Relaxed point defects in Zr5Sn2Si (I4/mcm)

Each is one defect in a periodic cell, named by the atoms that it adds and removes. Nearby atoms may have rearranged, and its site needn't be the most stable one. Unless it was free, the lattice is the bulk crystal's, which may come from another functional.

One interstitial O atom (OSi6Sn12Zr30, net moment 0.7 μB), relaxed in r2SCAN with the lattice free:
49
Lattice="-0.0245 -11.1597 0 -5.5676 5.5676 8.2561 -22.3194 -0.049 16.5122" pbc="T T T"
Sn -1.836 -3.734 2.485
Zr -3.238 -6.42 2.736
Sn -3.746 -9.334 2.766
Zr -2.296 -0.855 2.755
Zr -5.549 -0.021 4.154
Sn -7.41 -9.344 5.499
Zr -4.735 -7.905 5.499
Zr -6.392 -3.275 5.499
Zr -5.549 -0.021 6.844
Si -5.572 -5.585 6.886
Sn -9.343 -7.411 8.229
Sn -7.396 -1.848 8.232
Zr -8.842 0.817 8.209
Zr -6.387 3.272 8.209
Zr -7.896 -4.76 8.26
Zr -10.31 -2.356 8.262
Si -11.139 -0.023 9.627
Zr -11.138 -5.616 9.692
Sn -12.988 -7.441 11.022
Zr -14.434 -4.775 11.045
Zr -11.979 -2.32 11.045
Zr -13.464 0.808 10.994
Zr -10.283 2.294 11.011
Si -11.14 -0.017 12.368
O -17.962 -9.976 13.755
Zr -17.556 -7.939 13.755
Zr -14.416 -6.452 13.755
Zr -15.887 -3.3 13.755
Sn -18.536 -1.933 13.755
Zr -13.454 -0.867 13.755
Sn -14.822 1.782 13.755
Si -16.737 -5.614 15.142
Zr -16.781 0.027 15.156
Zr -21.467 -8.891 16.499
Zr -19.048 -6.471 16.499
Sn -20.473 -3.791 16.488
Zr -17.562 -3.29 16.516
Zr -19.966 -0.876 16.518
Sn -18.563 1.809 16.769
Zr -22.298 -5.641 17.818
Si -22.298 -0.048 17.883
Zr -21.47 -2.381 19.249
Zr -23.129 2.277 19.25
Sn -20.478 3.724 19.281
Zr -22.373 -5.565 20.61
Si -22.304 -0.047 20.624
Zr -25.567 -4.815 22.011
Sn -26.037 -1.902 22.011
Zr -24.614 0.774 22.011
